Relaxed structures: Pmn21 Cu2MgSiS4(110) on R-3m AgScO2(01-12)

1 cell of Cu2MgSiS4(110) on 3 of AgScO2(01-12), with [001] along [01-1-1]; the film is strained by +5.0% and −2.6% in the plane and −0.7% along its normal. The learned potential PET-MAD placed the film on the substrate, for up to three pairs of terminations. DFT then relaxed up to 6 Å on each side of the interface, with the rest of the substrate held and the rest of the film rigid, and the same atoms of each slab alone.

The interface (21 Ag, 16 Cu, 8 Mg, 42 O, 32 S, 21 Sc and 8 Si atoms), relaxed in r2SCAN+rVV10:
148
Lattice="0 6.4604 0 -9.5981 0 0 0 0 50.4" pbc="T T F"
O -6.4 3.623 6.706
O -3.201 3.623 6.706
O -0.001 3.623 6.706
Ag -6.4 1.649 7.285
Ag -3.2 1.649 7.285
Ag -0.001 1.649 7.285
Sc -7.997 4.682 7.296
Sc -4.798 4.682 7.296
Sc -1.598 4.682 7.296
O -6.399 6.079 7.731
O -3.199 6.079 7.731
O 0 6.079 7.731
O -7.998 4.469 9.309
O -4.799 4.469 9.309
O -1.599 4.469 9.309
Sc -6.399 5.757 9.815
Sc -3.2 5.757 9.815
Sc 0 5.757 9.815
Ag -7.998 2.486 9.891
Ag -4.798 2.486 9.891
Ag -1.599 2.486 9.891
O -7.997 0.5 10.426
O -4.798 0.5 10.426
O -1.599 0.5 10.426
O -6.399 5.272 11.885
O -3.199 5.272 11.885
O 0 5.272 11.885
Sc -7.998 0.061 12.476
Sc -4.799 0.061 12.476
Sc -1.6 0.061 12.476
Ag -6.399 3.292 12.476
Ag -3.199 3.292 12.476
Ag 0 3.292 12.476
O -6.399 1.311 13.067
O -3.199 1.311 13.067
O 0 1.311 13.067
O -7.998 6.064 14.54
O -4.799 6.064 14.54
O -1.6 6.064 14.54
Sc -6.399 0.854 15.131
Sc -3.199 0.854 15.131
Sc 0 0.854 15.131
Ag -7.998 4.084 15.131
Ag -4.799 4.084 15.131
Ag -1.6 4.084 15.131
O -7.998 2.103 15.722
O -4.799 2.103 15.722
O -1.6 2.103 15.722
O -6.399 0.396 17.196
O -3.199 0.396 17.196
O 0 0.396 17.196
Sc -7.998 1.646 17.787
Sc -4.799 1.646 17.787
Sc -1.6 1.646 17.787
Ag -6.399 4.876 17.787
Ag -3.199 4.876 17.787
Ag 0 4.876 17.787
O -6.399 2.896 18.377
O -3.199 2.896 18.377
O 0 2.896 18.377
O -8.022 1.213 19.84
O -4.798 1.171 19.838
O -1.576 1.191 19.841
Sc -6.41 2.418 20.41
Sc -3.17 2.407 20.427
Ag -4.782 5.635 20.396
Ag -8.033 5.689 20.38
Ag -1.587 5.669 20.445
Sc -0.016 2.431 20.49
O -4.779 3.631 20.948
O -8.008 3.718 20.979
O -1.614 3.695 21.067
O -6.492 2.03 22.454
O -3.113 1.981 22.486
O -9.58 2.105 22.588
Ag -6.449 0.004 22.834
Sc -4.777 3.126 22.938
Sc -7.997 3.497 22.994
Ag -3.162 6.428 22.99
Ag -9.587 0.089 23.068
Sc -1.612 3.419 23.146
O -6.228 4.496 23.475
O -0.019 4.553 23.535
O -3.381 4.48 23.699
Mg -4.997 4.993 25.068
S -5.078 2.475 25.451
S -7.281 5.968 25.787
Cu -6.991 1.634 26.225
S -1.701 2.634 26.24
Si -3.582 1.835 26.823
S -3.61 6.124 26.803
Cu -1.813 4.772 26.883
S -8.036 2.994 27.595
Si -7.88 5.163 27.636
Cu -0.397 1.813 27.987
S -0.251 5.952 27.995
S -4.225 2.658 28.712
Cu -4.337 4.982 28.7
Mg -6.512 1.808 29.174
S -6.515 5.757 29.171
S -0.936 2.527 30.142
Mg -0.948 5.014 30.163
Cu -3.07 1.756 30.485
S -3.203 5.91 30.531
Cu -7.252 4.995 31.209
S -7.279 2.682 31.345
Si -9.223 1.857 31.699
S -9.16 6.16 31.798
S -3.908 2.921 32.312
Si -3.837 5.077 32.405
S -5.782 5.913 32.754
Cu -5.837 1.771 32.91
S -0.26 2.686 33.574
Cu -0.419 5.009 33.618
Mg -2.522 1.805 33.985
S -2.549 5.756 33.967
Mg -6.506 5.047 34.944
S -6.5 2.546 34.981
Cu -8.639 1.756 35.314
S -8.772 5.91 35.361
Cu -3.223 4.995 36.038
S -3.25 2.682 36.174
Si -5.194 1.857 36.529
S -5.131 6.16 36.627
S -9.477 2.921 37.141
Si -9.406 5.077 37.235
S -1.753 5.913 37.584
Cu -1.808 1.771 37.739
S -5.829 2.686 38.403
Cu -5.988 5.009 38.448
Mg -8.082 1.781 38.762
S -8.109 5.759 38.785
S -2.522 2.51 39.792
Mg -2.488 5.026 39.765
Cu -4.684 1.75 40.232
S -4.757 5.883 40.233
S -8.822 2.719 40.9
Cu -8.695 5.045 40.867
Si -1.135 1.883 41.323
S -1.072 6.174 41.438
Cu -7.255 1.482 41.921
S -5.526 2.906 42.099
Si -5.46 5.09 42.148
S -7.379 5.834 42.541
Cu -2.282 4.836 42.797
Mg -3.797 1.483 42.959
S -1.727 2.7 43.193
S -4.148 5.688 43.721

The strained slab of Pmn21 Cu2MgSiS4(110) alone (16 Cu, 8 Mg, 32 S and 8 Si atoms), relaxed in r2SCAN+rVV10:
64
Lattice="0 6.4604 0 -9.5981 0 0 0 0 32" pbc="T T F"
S -4.876 2.46 6.739
S -7.299 5.923 7.258
Mg -5.23 4.721 7.482
Cu -6.765 1.612 7.633
S -1.654 2.615 7.947
Si -3.576 1.879 8.332
S -3.529 6.146 8.38
Cu -1.8 4.734 8.53
S -7.951 2.943 9.013
Si -7.892 5.118 9.136
Cu -0.31 1.797 9.592
S -0.212 5.945 9.557
S -4.287 2.655 10.242
Cu -4.329 4.974 10.241
Mg -6.557 1.788 10.693
S -6.517 5.734 10.67
S -0.92 2.529 11.682
Mg -0.936 5.009 11.705
Cu -3.06 1.764 12.017
S -3.193 5.917 12.063
Cu -7.242 5.003 12.741
S -7.269 2.689 12.877
Si -9.213 1.864 13.231
S -9.15 6.168 13.33
S -3.898 2.928 13.844
Si -3.827 5.085 13.937
S -5.772 5.921 14.286
Cu -5.827 1.779 14.442
S -0.25 2.693 15.105
Cu -0.409 5.017 15.15
Mg -2.513 1.813 15.517
S -2.539 5.764 15.498
S -6.49 2.554 16.513
Mg -6.496 5.055 16.476
Cu -8.629 1.764 16.846
S -8.762 5.917 16.892
Cu -3.213 5.003 17.57
S -3.24 2.689 17.706
Si -5.184 1.864 18.061
S -5.121 6.168 18.159
S -9.467 2.928 18.673
Si -9.396 5.085 18.767
S -1.743 5.921 19.116
Cu -1.798 1.779 19.271
S -5.819 2.693 19.935
Cu -5.978 5.017 19.98
Mg -8.072 1.789 20.294
S -8.099 5.767 20.316
S -2.512 2.518 21.324
Mg -2.478 5.034 21.297
Cu -4.674 1.758 21.763
S -4.747 5.891 21.765
S -8.812 2.727 22.431
Cu -8.685 5.053 22.399
Si -1.125 1.891 22.855
S -1.062 6.182 22.97
Cu -7.245 1.489 23.453
S -5.516 2.914 23.631
Si -5.45 5.098 23.68
S -7.369 5.842 24.072
Cu -2.272 4.844 24.329
Mg -3.787 1.491 24.49
S -1.717 2.708 24.724
S -4.138 5.696 25.253
